Relaxed structures: Im-3m W(100) on C2/c SrGeO3(10-1)

10 cells of W(100) on 1 of SrGeO3(10-1), with [02-1] along [010]; the film is strained by +2.3% and −4.7% in the plane and +1.3% along its normal. The learned potential PET-MAD placed the film on the substrate, for up to three pairs of terminations. DFT then relaxed up to 6 Å on each side of the interface, with the rest of the substrate held and the rest of the film rigid, and the same atoms of each slab alone.

The interface (Ge24O72Sr24W80), relaxed in r2SCAN+rVV10:
200
Lattice="7.2284 0 0 0 13.4565 0 0 0 46.08" pbc="T T F"
O 2.701 3.587 7.131
O 0.887 10.297 7.132
Sr 1.647 1.735 8.276
Sr 1.971 8.466 8.279
Ge 3.21 4.61 8.371
Ge 0.399 11.334 8.37
O 4.993 4.684 8.658
O 5.847 11.419 8.667
O 2.81 6.244 8.772
O 0.81 12.968 8.76
O 6.716 2.321 8.898
O 4.133 9.049 8.893
Ge 6.03 3.668 9.693
Ge 4.813 10.395 9.696
Sr 5.494 0.265 9.821
O 2.51 3.733 9.839
Sr 5.349 6.991 9.817
O 1.106 10.461 9.837
O 2.961 1.074 10.439
O 0.655 7.802 10.438
O 6.78 4.888 10.647
O 4.06 11.611 10.65
O 5.05 2.774 10.927
O 5.793 9.5 10.928
Ge 3.271 2.663 11.046
Ge 0.344 9.392 11.045
Sr 1.723 5.704 11.311
Sr 1.89 12.432 11.31
O 4.278 6.532 11.884
O 6.565 13.261 11.884
O 2.931 3.456 12.527
O 0.683 10.186 12.525
Sr 5.456 4.34 13.03
Sr 5.387 11.068 13.03
Ge 6.877 0.681 13.325
Ge 3.966 7.41 13.325
O 1.442 0.591 13.477
O 2.172 7.319 13.477
O 0.438 5.17 13.667
O 3.176 11.898 13.667
O 6.527 2.285 13.818
O 4.316 9.014 13.818
Sr 1.807 3.048 14.629
Ge 1.121 6.412 14.629
O 4.713 6.412 14.629
Sr 1.807 9.776 14.629
Ge 2.493 13.14 14.629
O 6.129 13.14 14.629
O 4.316 3.811 15.441
O 6.527 10.539 15.441
O 3.176 0.926 15.592
O 0.438 7.654 15.592
O 2.172 5.506 15.782
O 1.442 12.234 15.782
Ge 3.966 5.415 15.934
Ge 6.877 12.143 15.934
Sr 5.387 1.756 16.229
Sr 5.456 8.484 16.229
O 0.677 2.599 16.767
O 2.937 9.327 16.767
O 4.291 6.315 17.365
O 6.552 13.043 17.365
Sr 1.841 0.43 17.903
Sr 1.773 7.158 17.903
Ge 0.352 3.499 18.198
Ge 3.263 10.227 18.198
O 5.786 3.408 18.35
O 5.057 10.136 18.35
O 4.052 1.26 18.54
O 6.79 7.988 18.54
O 0.702 5.103 18.691
O 2.913 11.831 18.691
O 1.099 2.502 19.503
Ge 4.736 2.502 19.503
Sr 5.421 5.866 19.503
O 2.515 9.23 19.503
Ge 6.107 9.23 19.503
Sr 5.421 12.594 19.503
O 2.913 6.628 20.314
O 0.702 13.357 20.314
O 4.052 3.744 20.465
O 6.79 10.472 20.465
O 5.786 1.595 20.655
O 5.057 8.323 20.655
Ge 0.352 1.504 20.807
Ge 3.263 8.233 20.807
Sr 1.841 4.574 21.102
Sr 1.773 11.302 21.102
O 6.73 5.493 21.634
O 4.039 12.192 21.674
O 0.789 2.363 22.2
O 2.977 9.067 22.288
Sr 5.35 3.436 22.65
Sr 5.524 10.15 22.712
Ge 6.839 6.33 23.137
Ge 3.791 13.029 23.178
O 4.264 1.228 23.343
O 3.169 4.407 23.336
O 6.59 8.036 23.407
O 0.572 10.788 23.376
O 1.287 6.28 23.79
O 2.058 13.066 23.752
Sr 2.093 2.268 24.285
O 5.7 5.543 24.252
O 4.688 12.001 24.311
Sr 1.737 8.688 24.366
O 6.959 3.216 24.484
Ge 2.597 5.389 24.635
Ge 1.116 11.82 24.656
Sr 5.942 1.022 25.163
O 3.282 6.716 25.601
Sr 5.54 7.613 25.612
Ge 6.277 4.301 25.671
O 2.087 10.763 25.689
O 7.095 12.39 25.727
O 4.737 3.068 25.903
O 2.055 4.246 25.861
O 4.813 9.964 26.027
O 0.947 1.413 26.154
Ge 4.343 11.757 26.194
W 1.921 10.716 27.735
W 4.654 2.849 27.823
W 2.142 4.231 27.79
W 3.144 6.754 27.768
W 6.759 12.246 27.764
W 0.723 1.3 27.937
W 3.679 13.377 27.948
W 6.452 5.314 28.016
W 0.871 8.214 28.018
W 4.976 9.517 28.007
W 5.689 0.717 29.387
W 4.23 4.784 29.441
W 5.671 7.438 29.41
W 7.101 10.146 29.439
W 2.78 2.049 29.466
W 7.115 3.359 29.454
W 1.306 6.083 29.501
W 2.844 8.811 29.471
W 4.269 11.46 29.461
W 1.415 12.78 29.47
W 6.43 12.161 31.048
W 3.535 0.036 31.091
W 0.643 1.37 31.09
W 4.952 2.727 31.053
W 2.072 4.07 31.061
W 6.399 5.409 31.11
W 3.519 6.771 31.063
W 0.622 8.118 31.078
W 4.977 9.443 31.114
W 2.086 10.798 31.08
W 5.692 0.708 32.649
W 2.796 2.05 32.66
W 7.127 3.395 32.653
W 4.242 4.745 32.657
W 1.346 6.093 32.664
W 5.688 7.432 32.656
W 2.803 8.779 32.662
W 7.134 10.131 32.658
W 4.252 11.472 32.657
W 1.361 12.82 32.665
W 3.522 0.035 34.266
W 0.631 1.38 34.266
W 4.968 2.726 34.266
W 2.077 4.072 34.266
W 6.414 5.417 34.266
W 3.522 6.763 34.266
W 0.631 8.108 34.266
W 4.968 9.454 34.266
W 2.077 10.8 34.266
W 6.414 12.145 34.266
W 5.692 0.709 35.835
W 2.8 2.054 35.835
W 7.137 3.4 35.835
W 4.246 4.745 35.835
W 1.355 6.091 35.835
W 5.692 7.437 35.835
W 2.8 8.782 35.835
W 7.137 10.128 35.835
W 4.246 11.474 35.835
W 1.355 12.819 35.835
W 3.525 0.037 37.49
W 0.633 1.383 37.49
W 4.971 2.728 37.49
W 2.079 4.074 37.49
W 6.416 5.42 37.49
W 3.525 6.765 37.49
W 0.633 8.111 37.49
W 4.971 9.457 37.49
W 2.079 10.802 37.49
W 6.416 12.148 37.49
W 5.701 0.712 38.929
W 2.81 2.057 38.929
W 7.147 3.403 38.929
W 4.255 4.749 38.929
W 1.364 6.094 38.929
W 5.701 7.44 38.929
W 2.81 8.786 38.929
W 7.147 10.131 38.929
W 4.255 11.477 38.929
W 1.364 12.823 38.929

The strained slab of Im-3m W(100) alone (W80), relaxed in r2SCAN+rVV10:
80
Lattice="7.2284 0 0 0 13.4565 0 0 0 25.6" pbc="T T F"
W 3.787 0.041 7.306
W 4.695 2.649 7.319
W 2.337 4.142 7.308
W 0.353 7.978 7.309
W 5.22 9.472 7.32
W 6.13 12.08 7.306
W 0.587 1.343 7.388
W 6.553 5.364 7.354
W 3.361 6.759 7.353
W 2.101 10.782 7.388
W 5.718 0.692 8.841
W 2.744 2.012 8.813
W 7.138 3.356 8.815
W 4.269 4.737 8.832
W 1.343 6.061 8.827
W 5.646 7.386 8.832
W 2.777 8.767 8.814
W 7.171 10.11 8.813
W 4.198 11.431 8.841
W 1.343 12.79 8.795
W 3.512 0.008 10.446
W 4.943 2.699 10.442
W 2.078 4.045 10.434
W 0.608 8.078 10.434
W 4.972 9.423 10.441
W 6.404 12.114 10.445
W 0.621 1.358 10.487
W 6.411 5.383 10.472
W 3.504 6.739 10.472
W 2.066 10.764 10.486
W 5.683 0.678 12.034
W 2.787 2.025 12.032
W 7.13 3.369 12.034
W 4.239 4.717 12.036
W 1.343 6.061 12.032
W 5.675 7.405 12.036
W 2.784 8.753 12.034
W 7.128 10.097 12.032
W 4.232 11.444 12.034
W 1.343 12.789 12.03
W 3.512 0.006 13.643
W 0.62 1.352 13.643
W 4.957 2.697 13.643
W 2.066 4.043 13.643
W 6.403 5.388 13.643
W 3.512 6.734 13.643
W 0.62 8.08 13.643
W 4.957 9.425 13.643
W 2.066 10.771 13.643
W 6.403 12.117 13.643
W 5.681 0.68 15.212
W 2.789 2.025 15.212
W 7.127 3.371 15.212
W 4.235 4.717 15.212
W 1.344 6.062 15.212
W 5.681 7.408 15.212
W 2.789 8.754 15.212
W 7.127 10.099 15.212
W 4.235 11.445 15.212
W 1.344 12.791 15.212
W 3.514 0.009 16.867
W 0.623 1.354 16.867
W 4.96 2.7 16.867
W 2.068 4.045 16.867
W 6.405 5.391 16.867
W 3.514 6.737 16.867
W 0.623 8.082 16.867
W 4.96 9.428 16.867
W 2.068 10.774 16.867
W 6.405 12.119 16.867
W 5.69 0.683 18.306
W 2.799 2.029 18.306
W 7.136 3.374 18.306
W 4.244 4.72 18.306
W 1.353 6.066 18.306
W 5.69 7.411 18.306
W 2.799 8.757 18.306
W 7.136 10.103 18.306
W 4.244 11.448 18.306
W 1.353 12.794 18.306
